Relaxed structures from a DFT study of O on C's site at the Si core of the basal 90° Shockley partial in SiC (P63mc)

They can include metastable forms and reference structures, such as a clean host or a free molecule. Learned potentials proposed many of the starting structures, and made any amorphous part.

The defect in the dipole's cell (C447OSi448, charge +1, net moment 1 μB), relaxed in r2SCAN:
896
Lattice="19.5527 -20.1928 -1.5565 17.7566 20.1928 1.5522 0 0 12.3107" pbc="T T T"
Si 8.971 -2.387 -0.185
C 8.886 -5.504 -0.063
C 17.587 -17.951 -0.013
Si 19.383 -17.333 -0.01
C 19.461 -15.442 -0.01
Si 15.95 -14.775 -0.013
Si 21.25 -14.82 -0.012
C 15.973 -12.892 -0.012
C 21.286 -12.919 -0.013
Si 14.208 -12.263 -0.012
Si 19.517 -12.28 -0.013
Si 24.853 -12.315 -0.02
C 14.204 -10.394 -0.013
C 19.521 -10.391 -0.012
C 24.863 -10.404 -0.015
Si 12.428 -9.784 -0.014
Si 17.743 -9.759 -0.011
Si 23.082 -9.759 -0.012
Si 28.43 -9.773 -0.016
C 12.409 -7.913 -0.019
C 17.719 -7.869 -0.01
C 23.071 -7.848 -0.01
C 28.437 -7.843 -0.009
Si 8.88 -7.352 -0.035
Si 14.169 -7.278 -0.012
Si 19.487 -7.239 -0.009
Si 24.852 -7.207 -0.008
Si 30.232 -7.227 -0.021
C 14.127 -5.403 -0.009
C 19.434 -5.349 -0.008
C 24.822 -5.293 -0.004
C 30.257 -5.313 -0.027
Si 10.641 -4.886 -0.019
Si 5.404 -4.813 -0.021
Si 15.872 -4.746 -0.006
Si 21.198 -4.707 -0.009
Si 32.072 -4.699 -0.011
Si 26.608 -4.635 0.029
C 10.65 -3.056 -0.009
C 5.485 -2.927 -0.018
C 15.772 -2.855 0.001
C 21.085 -2.812 -0.011
C 32.15 -2.784 -0.013
Si 13.987 -2.253 0.003
Si 3.785 -2.239 0.011
Si 19.264 -2.198 -0.005
Si 24.637 -2.122 0.012
Si 30.363 -2.129 -0.021
C 13.785 -0.366 0.027
C 19.061 -0.313 -0.002
C 35.999 -0.299 -0.002
C 26.554 -2.692 0.087
C 4.05 -0.347 0.071
Si 5.931 0.242 0.123
Si 11.991 0.228 0.071
Si 27.202 0.529 0.37
Si 9.405 0.202 1.202
C 8.068 -3.028 1.362
Si 25.097 0.522 1.414
C 8.969 2.093 1.413
C 20.235 -17.976 1.533
Si 16.769 -17.272 1.525
C 22.122 -15.465 1.53
C 16.823 -15.4 1.527
Si 23.923 -14.853 1.522
Si 18.6 -14.789 1.527
C 13.328 -12.872 1.528
C 18.629 -12.899 1.527
C 23.954 -12.942 1.521
Si 16.862 -12.27 1.527
Si 22.181 -12.295 1.526
C 11.548 -10.406 1.526
C 16.86 -10.39 1.527
C 22.189 -10.395 1.527
C 27.536 -10.418 1.522
Si 9.771 -9.804 1.524
Si 15.084 -9.769 1.527
Si 20.408 -9.759 1.528
Si 25.755 -9.766 1.525
C 9.762 -7.941 1.511
C 15.061 -7.888 1.526
C 20.388 -7.861 1.53
C 25.751 -7.847 1.53
Si 11.527 -7.322 1.526
Si 16.822 -7.252 1.529
Si 22.163 -7.228 1.53
Si 27.535 -7.214 1.535
C 6.252 -5.457 1.516
C 11.506 -5.462 1.529
C 16.77 -5.368 1.532
C 22.114 -5.333 1.532
C 27.533 -5.301 1.546
Si 8.026 -4.877 1.457
Si 13.239 -4.785 1.529
Si 18.524 -4.724 1.532
Si 23.886 -4.683 1.534
Si 29.352 -4.72 1.514
C 2.88 -2.87 1.542
C 13.165 -2.895 1.541
C 18.412 -2.832 1.534
C 23.774 -2.786 1.536
C 29.395 -2.841 1.492
Si 6.369 -2.359 1.526
Si 11.393 -2.311 1.526
Si 16.609 -2.216 1.542
Si 21.936 -2.178 1.534
Si 33.084 -2.165 1.536
C 21.701 -0.295 1.532
C 33.331 -0.258 1.517
Si 19.898 0.328 1.541
Si 35.17 0.352 1.527
Si 29.939 0.45 1.5
C 14.385 2.177 1.55
C 19.731 2.22 1.542
Si 5.184 2.795 1.544
Si 10.754 2.754 1.515
Si 16.157 2.821 1.546
Si 21.474 2.864 1.54
Si 31.878 2.933 1.534
C 5.25 4.695 1.535
C 10.689 4.657 1.531
C 16.07 4.711 1.542
C 21.4 4.748 1.545
C 31.928 4.803 1.541
Si 7.058 5.303 1.508
Si 12.471 5.312 1.539
Si 17.84 5.354 1.543
Si 28.429 5.465 1.547
C 7.077 7.225 1.527
C 12.444 7.223 1.541
C 17.799 7.25 1.543
C 23.12 7.28 1.547
C 28.428 7.326 1.543
Si 10.655 7.847 1.538
Si 16.013 7.868 1.543
Si 21.342 7.886 1.545
Si 26.651 7.918 1.548
C 10.656 9.765 1.542
C 16.005 9.765 1.544
C 21.328 9.764 1.543
C 26.643 9.777 1.538
Si 14.227 10.399 1.545
Si 19.556 10.396 1.544
Si 24.865 10.383 1.54
C 14.246 12.31 1.549
C 19.568 12.287 1.545
C 24.863 12.25 1.535
Si 16.035 12.93 1.549
Si 21.344 12.898 1.542
C 21.384 14.781 1.544
Si 27.64 -2.126 1.596
C 11.154 -0.422 1.592
C 1.339 -0.315 1.552
C 16.394 -0.331 1.558
Si 3.151 0.303 1.568
Si 14.571 0.285 1.583
C 3.354 2.194 1.551
C 30.099 2.312 1.556
C 24.927 2.375 1.551
Si 26.674 2.987 1.603
C 26.673 4.841 1.575
Si 23.15 5.402 1.551
C 16.085 14.828 1.553
Si 17.884 15.451 1.551
C 17.991 17.349 1.559
Si 16.242 17.996 1.555
C 28.222 -0.257 1.746
C 6.742 -0.524 1.758
C 8.274 -0.528 2.471
Si 8.805 -2.358 2.905
Si 8.88 -7.339 3.045
C 8.875 -5.479 3.02
Si 10.614 -4.83 3.049
Si 24.676 -2.13 3.046
C 24.424 -0.245 3.006
O 30.978 0.214 3.003
Si 32.676 0.501 3.048
Si 7.943 2.716 2.971
C 7.955 4.638 3.026
C 17.583 -17.95 3.066
Si 19.379 -17.332 3.071
C 19.458 -15.441 3.068
Si 15.96 -14.762 3.069
Si 21.248 -14.819 3.067
C 15.98 -12.885 3.068
C 21.284 -12.918 3.065
Si 14.211 -12.266 3.069
Si 19.515 -12.28 3.068
Si 24.855 -12.318 3.059
C 14.206 -10.397 3.067
C 19.52 -10.391 3.068
C 24.863 -10.407 3.064
Si 12.431 -9.789 3.065
Si 17.742 -9.761 3.068
Si 23.082 -9.76 3.066
Si 28.429 -9.775 3.065
C 12.416 -7.923 3.06
C 17.718 -7.87 3.068
C 23.07 -7.85 3.069
C 28.434 -7.848 3.075
Si 14.171 -7.279 3.063
Si 19.486 -7.24 3.069
Si 24.851 -7.211 3.069
Si 30.226 -7.229 3.077
C 14.13 -5.404 3.064
C 19.432 -5.351 3.071
C 24.823 -5.299 3.07
C 30.24 -5.309 3.086
Si 5.405 -4.819 3.065
Si 15.871 -4.744 3.071
Si 21.195 -4.71 3.071
Si 32.062 -4.7 3.075
Si 26.61 -4.645 3.076
C 5.49 -2.941 3.073
C 10.572 -2.936 3.056
C 15.769 -2.851 3.078
C 21.079 -2.817 3.071
C 32.113 -2.766 3.079
C 26.566 -2.701 3.079
Si 30.249 -2.322 3.077
Si 3.78 -2.248 3.081
Si 13.978 -2.247 3.085
Si 19.262 -2.199 3.074
C 3.969 -0.35 3.11
C 13.7 -0.366 3.14
C 19.05 -0.315 3.073
C 35.995 -0.294 3.075
Si 5.765 0.239 3.147
Si 0.507 0.327 3.094
Si 17.249 0.311 3.086
Si 22.56 0.357 3.051
C 6.069 2.129 3.067
C 11.664 2.118 3.086
C 17.074 2.204 3.082
C 22.364 2.244 3.081
C 32.755 2.337 3.077
C 27.548 2.363 3.15
Si 2.493 2.833 3.093
Si 13.455 2.781 3.09
Si 18.829 2.843 3.079
Si 24.08 2.925 3.1
Si 29.283 3.017 3.094
C 13.379 4.679 3.081
C 18.744 4.729 3.081
C 24.037 4.796 3.1
C 29.307 4.859 3.083
Si 9.76 5.274 3.065
Si 15.159 5.333 3.082
Si 20.503 5.373 3.083
Si 25.786 5.444 3.107
Si 31.075 5.454 3.082
C 9.758 7.202 3.075
C 15.123 7.237 3.082
C 20.464 7.261 3.083
C 25.772 7.309 3.091
Si 7.977 7.855 3.069
Si 13.334 7.856 3.082
Si 18.683 7.878 3.082
Si 23.994 7.903 3.086
Si 29.311 7.927 3.082
C 13.331 9.764 3.084
C 18.671 9.765 3.082
C 23.983 9.769 3.08
Si 11.551 10.408 3.082
Si 16.897 10.399 3.083
Si 22.21 10.39 3.081
C 11.564 12.333 3.086
C 16.914 12.299 3.086
C 22.214 12.27 3.08
Si 13.359 12.947 3.087
Si 18.696 12.918 3.085
Si 23.987 12.868 3.074
C 18.746 14.81 3.088
C 13.397 14.856 3.09
Si 20.534 15.427 3.085
Si 15.209 15.472 3.09
C 15.299 17.378 3.095
Si 18.904 17.981 3.096
Si 11.821 0.219 3.187
Si 27.913 0.547 3.424
Si 8.338 0.212 4.293
C 8.053 -3.007 4.496
Si 29.993 0.579 4.477
C 8.796 2.079 4.503
C 20.233 -17.975 4.608
C 22.121 -15.464 4.604
C 16.809 -15.425 4.606
Si 23.922 -14.851 4.598
Si 18.591 -14.801 4.608
C 13.324 -12.88 4.608
C 18.625 -12.907 4.606
C 23.953 -12.941 4.598
Si 16.86 -12.271 4.608
Si 22.18 -12.295 4.604
C 11.549 -10.406 4.604
C 16.86 -10.391 4.608
C 22.189 -10.396 4.606
C 27.535 -10.419 4.601
Si 9.771 -9.806 4.599
Si 15.084 -9.768 4.606
Si 20.409 -9.759 4.607
Si 25.755 -9.766 4.604
C 9.763 -7.944 4.584
C 15.06 -7.886 4.604
C 20.39 -7.859 4.608
C 25.75 -7.844 4.609
Si 11.526 -7.32 4.59
Si 16.822 -7.252 4.607
Si 22.166 -7.226 4.608
Si 27.531 -7.204 4.614
C 6.253 -5.463 4.597
C 11.504 -5.457 4.582
C 16.769 -5.368 4.609
C 22.121 -5.328 4.609
C 27.512 -5.276 4.628
Si 8.017 -4.868 4.556
Si 13.245 -4.796 4.604
Si 18.523 -4.725 4.61
Si 23.896 -4.677 4.608
Si 29.31 -4.668 4.634
C 2.883 -2.865 4.621
C 13.179 -2.917 4.613
C 18.41 -2.833 4.613
C 23.807 -2.773 4.601
Si 11.412 -2.364 4.626
Si 6.373 -2.3 4.609
Si 16.61 -2.216 4.617
Si 21.947 -2.176 4.603
Si 33.094 -2.164 4.6
C 1.355 -0.315 4.641
C 16.408 -0.331 4.624
C 21.701 -0.296 4.581
C 33.332 -0.256 4.588
Si 14.596 0.287 4.641
Si 19.896 0.327 4.602
Si 25.141 0.383 4.599
Si 35.167 0.354 4.615
C 3.368 2.188 4.635
C 14.401 2.18 4.623
C 19.726 2.219 4.617
C 24.972 2.279 4.632
C 30.158 2.406 4.625
Si 10.685 2.681 4.599
Si 5.205 2.78 4.628
Si 16.164 2.824 4.621
Si 21.468 2.864 4.617
Si 31.909 2.973 4.629
C 10.656 4.616 4.61
C 5.257 4.685 4.616
C 16.075 4.713 4.62
C 21.398 4.749 4.621
C 26.671 4.829 4.648
C 31.947 4.83 4.621
Si 7.065 5.29 4.588
Si 12.454 5.292 4.616
Si 17.842 5.356 4.62
Si 23.144 5.414 4.627
Si 28.429 5.455 4.633
C 7.08 7.216 4.605
C 12.436 7.212 4.618
C 17.8 7.251 4.621
C 23.117 7.288 4.624
C 28.428 7.319 4.624
Si 10.652 7.847 4.615
Si 16.014 7.869 4.62
Si 21.34 7.889 4.622
Si 26.651 7.917 4.626
C 10.656 9.765 4.619
C 16.006 9.765 4.621
C 21.326 9.766 4.62
C 26.643 9.775 4.616
Si 14.228 10.401 4.621
Si 19.555 10.396 4.621
Si 24.867 10.385 4.617
C 14.246 12.312 4.624
C 19.567 12.287 4.623
C 24.864 12.254 4.612
Si 16.035 12.932 4.624
Si 21.343 12.897 4.62
C 16.084 14.831 4.626
C 21.383 14.779 4.622
Si 17.884 15.453 4.627
C 17.99 17.353 4.633
Si 16.24 18 4.63
C 29.28 -2.721 4.653
Si 27.367 -2.093 4.682
C 6.591 -0.404 4.688
Si 3.179 0.298 4.667
Si 26.679 2.97 4.676
C 11.024 -0.535 4.837
C 26.945 -0.238 4.792
C 9.481 -0.556 5.513
Si 8.971 -2.387 5.97
C 30.647 -0.227 6.037
C 17.582 -17.96 6.142
Si 19.376 -17.337 6.147
C 19.457 -15.446 6.146
Si 15.944 -14.785 6.146
Si 21.247 -14.822 6.145
C 15.972 -12.898 6.145
C 21.284 -12.92 6.143
Si 14.208 -12.266 6.145
Si 19.515 -12.284 6.145
Si 24.853 -12.315 6.137
C 14.205 -10.396 6.143
C 19.52 -10.393 6.145
C 24.863 -10.404 6.143
Si 12.428 -9.785 6.142
Si 17.743 -9.76 6.145
Si 23.082 -9.759 6.144
Si 28.43 -9.773 6.141
C 12.41 -7.913 6.137
C 17.719 -7.869 6.146
C 23.071 -7.848 6.147
C 28.437 -7.843 6.148
Si 8.88 -7.352 6.12
Si 14.169 -7.278 6.143
Si 19.487 -7.239 6.147
Si 24.852 -7.207 6.148
Si 30.232 -7.227 6.144
C 8.886 -5.504 6.092
C 14.127 -5.403 6.147
C 19.433 -5.35 6.148
C 30.258 -5.313 6.145
Si 10.641 -4.886 6.136
Si 5.404 -4.813 6.134
Si 15.872 -4.746 6.149
Si 21.197 -4.708 6.148
Si 32.073 -4.698 6.145
C 10.65 -3.056 6.147
C 5.485 -2.927 6.137
C 21.085 -2.812 6.145
C 32.151 -2.783 6.137
Si 30.362 -2.135 6.122
C 24.252 -0.266 6.1
C 35.999 -0.298 6.146
Si 22.5 0.348 6.127
Si 32.504 0.388 6.129
C 11.691 2.119 6.142
Si 7.955 2.72 6.091
C 7.959 4.641 6.126
Si 9.761 5.277 6.145
Si 7.977 7.855 6.147
C 24.821 -5.294 6.154
Si 26.607 -4.633 6.189
C 15.772 -2.855 6.156
Si 13.987 -2.253 6.159
Si 3.785 -2.239 6.166
Si 19.264 -2.198 6.15
Si 24.636 -2.125 6.17
C 13.785 -0.366 6.183
C 4.051 -0.347 6.227
C 19.06 -0.313 6.153
Si 11.991 0.228 6.226
Si 0.498 0.327 6.166
Si 17.244 0.311 6.166
C 6.099 2.138 6.184
C 17.072 2.203 6.163
C 22.355 2.243 6.151
C 32.706 2.268 6.156
C 27.528 2.354 6.227
Si 2.489 2.835 6.168
Si 13.467 2.792 6.153
Si 18.829 2.84 6.159
Si 24.073 2.931 6.154
Si 34.493 2.881 6.161
Si 29.275 2.961 6.184
C 13.384 4.686 6.156
C 18.744 4.728 6.159
C 24.034 4.799 6.158
C 29.3 4.827 6.17
Si 15.162 5.336 6.157
Si 20.503 5.372 6.161
Si 25.786 5.441 6.18
Si 31.067 5.44 6.164
C 9.759 7.205 6.153
C 15.125 7.238 6.158
C 20.465 7.261 6.161
C 25.772 7.307 6.167
Si 13.335 7.855 6.156
Si 18.683 7.877 6.16
Si 23.994 7.902 6.163
Si 29.311 7.927 6.161
C 13.333 9.761 6.158
C 18.671 9.765 6.16
C 23.983 9.768 6.157
Si 11.554 10.404 6.159
Si 16.897 10.399 6.16
Si 22.21 10.389 6.159
C 11.57 12.322 6.164
C 16.914 12.3 6.162
C 22.214 12.269 6.158
Si 13.361 12.945 6.163
Si 18.696 12.919 6.162
Si 23.988 12.865 6.153
C 18.746 14.811 6.164
C 13.402 14.853 6.164
Si 20.534 15.43 6.163
Si 15.211 15.471 6.164
C 15.305 17.378 6.163
Si 18.906 17.981 6.174
C 26.551 -2.694 6.251
Si 5.931 0.242 6.279
Si 27.183 0.537 6.528
Si 9.405 0.202 7.357
C 8.067 -3.029 7.518
Si 8.025 -4.877 7.612
Si 25.087 0.531 7.559
C 8.969 2.093 7.569
C 20.233 -17.978 7.689
C 22.121 -15.466 7.685
C 16.81 -15.427 7.683
Si 23.922 -14.853 7.678
Si 18.589 -14.802 7.683
C 13.327 -12.877 7.683
C 18.624 -12.908 7.683
C 23.953 -12.942 7.678
Si 16.859 -12.274 7.682
Si 22.18 -12.296 7.681
C 11.549 -10.407 7.682
C 16.86 -10.393 7.682
C 22.19 -10.395 7.683
C 27.538 -10.416 7.679
Si 9.771 -9.805 7.679
Si 15.084 -9.77 7.682
Si 20.408 -9.76 7.684
Si 25.758 -9.761 7.681
C 9.762 -7.942 7.667
C 15.061 -7.889 7.681
C 20.389 -7.861 7.685
C 25.758 -7.838 7.686
Si 11.527 -7.322 7.681
Si 16.822 -7.252 7.684
Si 22.164 -7.228 7.686
Si 27.545 -7.199 7.691
C 6.252 -5.457 7.671
C 11.506 -5.462 7.684
C 16.77 -5.368 7.687
C 22.115 -5.332 7.688
C 27.552 -5.275 7.703
Si 13.239 -4.785 7.685
Si 18.524 -4.724 7.687
Si 23.886 -4.681 7.691
Si 29.378 -4.668 7.691
C 2.88 -2.871 7.696
C 13.165 -2.895 7.697
C 18.412 -2.832 7.69
C 23.773 -2.785 7.693
C 29.452 -2.764 7.69
Si 6.368 -2.359 7.682
Si 11.393 -2.311 7.681
Si 16.609 -2.215 7.697
Si 21.936 -2.177 7.689
Si 33.11 -2.175 7.682
C 11.154 -0.422 7.748
C 1.337 -0.316 7.705
C 16.395 -0.33 7.714
C 21.703 -0.294 7.684
C 33.356 -0.277 7.652
Si 3.15 0.302 7.723
Si 14.572 0.285 7.738
Si 19.899 0.328 7.695
Si 35.162 0.343 7.68
Si 29.928 0.394 7.669
C 3.354 2.193 7.707
C 14.385 2.177 7.705
C 19.731 2.22 7.697
C 30.094 2.286 7.71
C 24.921 2.382 7.706
Si 5.184 2.795 7.7
Si 10.754 2.754 7.671
Si 16.157 2.821 7.701
Si 21.474 2.864 7.695
Si 31.865 2.904 7.702
C 5.25 4.694 7.691
C 10.689 4.657 7.686
C 16.071 4.711 7.698
C 21.401 4.747 7.7
C 26.671 4.845 7.729
C 31.925 4.786 7.699
Si 7.058 5.303 7.664
Si 12.471 5.312 7.695
Si 17.84 5.354 7.698
Si 23.15 5.402 7.706
Si 28.429 5.463 7.705
C 7.077 7.224 7.683
C 12.444 7.223 7.696
C 17.799 7.25 7.699
C 23.121 7.28 7.702
C 28.428 7.324 7.699
Si 10.655 7.847 7.694
Si 16.013 7.868 7.698
Si 21.342 7.886 7.7
Si 26.651 7.917 7.704
C 10.656 9.765 7.698
C 16.005 9.765 7.699
C 21.328 9.764 7.698
C 26.643 9.776 7.694
Si 14.227 10.399 7.699
Si 19.556 10.396 7.699
Si 24.865 10.383 7.695
C 24.863 12.25 7.691
C 14.246 12.31 7.701
C 19.568 12.287 7.7
Si 16.035 12.93 7.701
Si 21.344 12.898 7.697
C 16.085 14.829 7.701
C 21.384 14.781 7.698
Si 17.884 15.451 7.703
C 17.991 17.35 7.708
Si 16.242 17.997 7.705
Si 27.656 -2.102 7.763
Si 26.669 2.991 7.758
C 6.742 -0.524 7.914
C 28.165 -0.245 7.893
C 8.274 -0.528 8.626
Si 8.804 -2.358 9.061
Si 7.943 2.716 9.127
C 17.578 -17.959 9.221
Si 19.372 -17.336 9.224
C 19.455 -15.445 9.222
Si 15.955 -14.772 9.221
Si 21.245 -14.821 9.222
C 15.979 -12.89 9.223
C 21.283 -12.92 9.22
Si 14.211 -12.268 9.222
Si 19.513 -12.283 9.221
Si 24.855 -12.316 9.214
C 14.207 -10.398 9.222
C 19.52 -10.393 9.222
C 24.865 -10.403 9.22
Si 12.431 -9.79 9.22
Si 17.742 -9.761 9.222
Si 23.083 -9.758 9.221
Si 28.431 -9.769 9.22
C 12.416 -7.923 9.215
C 17.718 -7.87 9.223
C 23.074 -7.847 9.224
C 28.439 -7.838 9.23
Si 8.88 -7.339 9.201
Si 14.171 -7.279 9.218
Si 19.486 -7.24 9.224
Si 24.855 -7.205 9.224
Si 30.231 -7.217 9.232
C 8.875 -5.48 9.175
C 14.13 -5.404 9.22
C 19.432 -5.351 9.226
C 24.828 -5.293 9.225
C 30.258 -5.295 9.241
Si 5.404 -4.819 9.22
Si 10.614 -4.83 9.205
Si 15.871 -4.744 9.226
Si 21.195 -4.709 9.226
Si 32.082 -4.702 9.23
Si 26.617 -4.629 9.231
C 5.489 -2.941 9.228
C 10.571 -2.936 9.212
C 15.769 -2.851 9.233
C 21.079 -2.816 9.227
C 32.177 -2.803 9.234
C 26.571 -2.693 9.234
Si 3.779 -2.249 9.236
Si 13.978 -2.247 9.241
Si 19.262 -2.199 9.23
Si 24.68 -2.125 9.2
Si 30.409 -2.117 9.226
C 19.052 -0.315 9.228
C 35.995 -0.299 9.23
C 24.421 -0.241 9.157
C 30.823 -0.25 9.168
Si 0.503 0.324 9.249
Si 17.25 0.311 9.241
Si 22.56 0.359 9.205
Si 32.565 0.366 9.207
C 6.068 2.129 9.223
C 11.664 2.119 9.242
C 17.075 2.204 9.237
C 22.362 2.245 9.237
C 32.716 2.259 9.232
Si 2.491 2.831 9.248
Si 13.455 2.781 9.245
Si 18.829 2.843 9.234
Si 34.492 2.879 9.232
Si 29.284 2.999 9.248
C 7.955 4.638 9.182
C 13.379 4.679 9.236
C 18.745 4.729 9.236
C 29.306 4.85 9.238
Si 9.76 5.274 9.22
Si 15.159 5.333 9.238
Si 20.503 5.373 9.238
Si 31.074 5.444 9.237
C 9.758 7.203 9.231
C 15.123 7.237 9.237
C 20.465 7.261 9.238
C 25.772 7.309 9.246
Si 7.978 7.856 9.226
Si 13.334 7.856 9.237
Si 18.684 7.878 9.237
Si 23.994 7.903 9.241
Si 29.311 7.925 9.238
C 13.332 9.764 9.239
C 18.671 9.765 9.237
C 23.982 9.769 9.235
Si 11.552 10.409 9.239
Si 16.897 10.399 9.238
Si 22.209 10.39 9.236
C 11.566 12.332 9.244
C 16.914 12.299 9.239
C 22.213 12.27 9.236
Si 13.362 12.946 9.24
Si 18.696 12.918 9.239
Si 23.987 12.868 9.229
C 18.746 14.81 9.241
C 13.405 14.85 9.241
Si 20.533 15.427 9.24
Si 15.216 15.467 9.243
C 15.318 17.368 9.243
Si 18.903 17.98 9.249
C 3.967 -0.351 9.266
C 13.7 -0.366 9.295
Si 5.764 0.239 9.302
Si 11.821 0.219 9.343
C 27.536 2.372 9.305
Si 24.077 2.927 9.256
C 24.036 4.798 9.256
Si 25.785 5.444 9.263
Si 27.882 0.561 9.6
Si 8.338 0.212 10.448
Si 29.974 0.542 10.632
C 9.763 -7.944 10.739
Si 11.526 -7.32 10.745
C 11.504 -5.457 10.737
Si 8.017 -4.868 10.711
C 8.053 -3.007 10.651
C 21.703 -0.294 10.737
C 8.796 2.079 10.658
Si 7.065 5.29 10.743
C 20.233 -17.975 10.762
C 22.121 -15.464 10.759
C 16.809 -15.425 10.761
Si 23.922 -14.851 10.752
Si 18.591 -14.801 10.762
C 13.324 -12.88 10.761
C 18.625 -12.907 10.762
C 23.953 -12.941 10.752
Si 16.86 -12.271 10.761
Si 22.18 -12.295 10.757
C 11.549 -10.407 10.759
C 16.86 -10.391 10.762
C 22.19 -10.395 10.76
C 27.536 -10.417 10.755
Si 9.771 -9.806 10.754
Si 15.084 -9.767 10.76
Si 20.409 -9.758 10.76
Si 25.758 -9.761 10.759
C 15.06 -7.886 10.759
C 20.39 -7.858 10.762
C 25.757 -7.836 10.764
Si 16.822 -7.252 10.762
Si 22.166 -7.224 10.762
Si 27.54 -7.19 10.769
C 6.253 -5.463 10.753
C 16.769 -5.368 10.764
C 22.122 -5.326 10.764
C 27.53 -5.25 10.781
Si 13.245 -4.796 10.759
Si 18.523 -4.725 10.765
Si 23.898 -4.673 10.762
Si 29.334 -4.618 10.765
C 2.882 -2.865 10.778
C 13.179 -2.916 10.768
C 18.41 -2.832 10.769
C 23.808 -2.769 10.755
C 29.336 -2.632 10.762
Si 11.412 -2.364 10.782
Si 6.372 -2.3 10.764
Si 16.61 -2.216 10.772
Si 21.948 -2.175 10.758
Si 33.121 -2.176 10.765
Si 27.378 -2.073 10.828
C 6.59 -0.404 10.843
C 1.352 -0.316 10.798
C 16.408 -0.331 10.779
C 33.359 -0.279 10.763
Si 3.177 0.298 10.823
Si 14.597 0.287 10.796
Si 19.897 0.327 10.758
Si 35.16 0.344 10.771
Si 25.127 0.385 10.757
C 3.368 2.188 10.79
C 14.401 2.18 10.778
C 19.726 2.219 10.772
C 24.967 2.281 10.788
C 30.152 2.39 10.779
Si 10.685 2.682 10.754
Si 5.204 2.78 10.783
Si 16.165 2.824 10.776
Si 21.468 2.864 10.773
Si 31.9 2.948 10.77
Si 26.675 2.971 10.83
C 10.656 4.616 10.766
C 5.257 4.684 10.771
C 16.075 4.713 10.775
C 21.398 4.749 10.777
C 26.669 4.83 10.805
C 31.945 4.816 10.774
Si 12.454 5.292 10.772
Si 17.843 5.356 10.775
Si 23.144 5.414 10.783
Si 28.429 5.452 10.784
C 7.08 7.217 10.76
C 12.436 7.212 10.773
C 17.801 7.251 10.776
C 23.117 7.288 10.78
C 28.428 7.318 10.778
Si 10.652 7.847 10.77
Si 16.015 7.869 10.776
Si 21.34 7.889 10.777
Si 26.651 7.916 10.782
C 10.656 9.765 10.775
C 16.006 9.765 10.777
C 21.326 9.766 10.776
C 26.643 9.774 10.772
Si 14.229 10.401 10.777
Si 19.555 10.396 10.777
Si 24.867 10.385 10.773
C 14.248 12.31 10.779
C 19.566 12.287 10.778
C 24.864 12.254 10.767
Si 16.037 12.93 10.779
Si 21.343 12.897 10.776
C 16.088 14.827 10.781
C 21.382 14.779 10.777
Si 17.886 15.451 10.782
C 17.995 17.351 10.788
Si 16.246 17.996 10.785
C 11.024 -0.535 10.992
C 26.906 -0.238 10.958
C 9.481 -0.556 11.668
Si 7.954 2.72 12.246
C 24.251 -0.262 12.265
C 30.664 -0.224 12.268
Si 0.498 0.326 12.324
Si 17.244 0.311 12.322
Si 22.499 0.35 12.288
Si 32.509 0.388 12.272
C 6.099 2.138 12.339
C 11.691 2.119 12.297
C 17.072 2.203 12.318
C 22.354 2.244 12.309
C 32.707 2.269 12.309
Si 2.489 2.835 12.322
Si 13.467 2.793 12.308
Si 18.829 2.84 12.314
Si 24.073 2.93 12.311
Si 34.493 2.882 12.311
Si 29.273 2.964 12.322
C 7.959 4.641 12.281
C 13.384 4.686 12.311
C 18.744 4.728 12.315
C 24.034 4.798 12.316
C 29.3 4.828 12.323
Si 9.761 5.278 12.3
Si 15.162 5.336 12.312
Si 20.503 5.372 12.316
Si 25.786 5.441 12.337
Si 31.068 5.441 12.311
C 9.759 7.205 12.308
C 15.125 7.239 12.314
C 20.464 7.261 12.316
C 25.772 7.307 12.323
Si 7.978 7.856 12.302
Si 13.335 7.855 12.312
Si 18.683 7.877 12.316
Si 23.994 7.902 12.319
Si 29.311 7.927 12.314
C 13.334 9.762 12.314
C 18.671 9.765 12.316
C 23.983 9.768 12.313
Si 11.554 10.404 12.313
Si 16.897 10.399 12.316
Si 22.209 10.389 12.314
C 11.572 12.321 12.316
C 16.913 12.3 12.319
C 22.214 12.269 12.313
Si 13.365 12.943 12.32
Si 18.696 12.919 12.318
Si 23.988 12.865 12.308
C 13.411 14.847 12.324
C 18.746 14.811 12.321
Si 20.534 15.43 12.319
Si 15.218 15.465 12.322
C 15.325 17.366 12.326
Si 18.905 17.98 12.331
C 27.529 2.349 12.384
